Relaxed point defects in Fe9Co7 (Pm-3m)

Each is one defect in a periodic cell, named by the atoms that it adds and removes. Nearby atoms may have rearranged, and its site needn't be the most stable one. Unless it was free, the lattice is the bulk crystal's, which may come from another functional.

One interstitial Cu atom (Co28CuFe36, net moment 152.2 μB), relaxed in r2SCAN with the lattice free:
65
Lattice="5.6702 5.7691 -5.6791 -5.7248 5.7656 -5.7373 -5.6665 5.7635 5.6768" pbc="T T T"
Fe -1.442 10.09 -9.98
Co -2.865 8.67 -8.556
Co -2.863 11.514 -8.557
Co -0.001 8.698 -8.539
Co 0 11.487 -8.538
Fe -4.277 7.208 -7.151
Fe -4.275 12.976 -7.153
Fe -1.451 7.236 -7.125
Fe -4.3 10.091 -7.14
Fe -1.427 10.088 -7.126
Fe -1.447 12.948 -7.124
Co 2.739 8.309 -5.758
Co -2.85 5.767 -5.716
Fe -0.008 5.762 -5.686
Co -5.726 8.64 -5.732
Co -0.013 8.637 -5.696
Co -2.857 8.652 -5.711
Fe -5.725 11.526 -5.723
Co -2.853 11.528 -5.711
Co -5.687 14.43 -5.735
Fe -4.257 4.323 -4.284
Fe -1.423 4.322 -4.269
Fe 1.426 4.322 -4.258
Fe -7.109 7.172 -4.297
Fe -4.255 7.185 -4.309
Fe -1.425 7.211 -4.282
Fe -4.206 10.088 -4.296
Fe -1.418 10.087 -4.282
Fe 1.352 10.087 -4.257
Fe -7.11 13.017 -4.296
Fe -4.253 13.004 -4.315
Fe 1.407 7.163 -4.232
Cu -6.491 10.089 -3.618
Co -2.838 5.783 -2.876
Co 0.017 5.775 -2.851
Co -8.532 8.642 -2.912
Co -2.823 8.653 -2.866
Co -8.531 11.531 -2.914
Co -2.823 11.527 -2.869
Co -5.579 8.387 -2.769
Co 0.011 8.65 -2.849
Co -5.571 11.798 -2.781
Fe -1.408 4.32 -1.56
Fe -4.255 7.219 -1.455
Fe -1.381 7.25 -1.452
Fe -9.932 10.084 -1.492
Fe -4.265 10.087 -1.458
Fe -4.258 12.966 -1.458
Fe -4.183 4.319 -1.374
Fe -7.111 10.086 -1.366
Fe -1.403 10.089 -1.436
Co -2.92 6.106 -0.082
Fe -11.357 11.511 -0.055
Fe -5.674 5.77 -0.016
Co -8.515 8.646 -0.037
Co -5.673 8.647 -0.006
Co -2.82 8.702 -0.007
Co -2.82 11.475 -0.008
Fe -2.097 4.319 0.589
Fe -7.091 7.204 1.397
Fe -4.259 7.25 1.445
Co -5.657 5.761 2.83
Co -8.507 8.627 2.801
Co -5.65 8.637 2.827
Fe -7.055 7.167 4.226
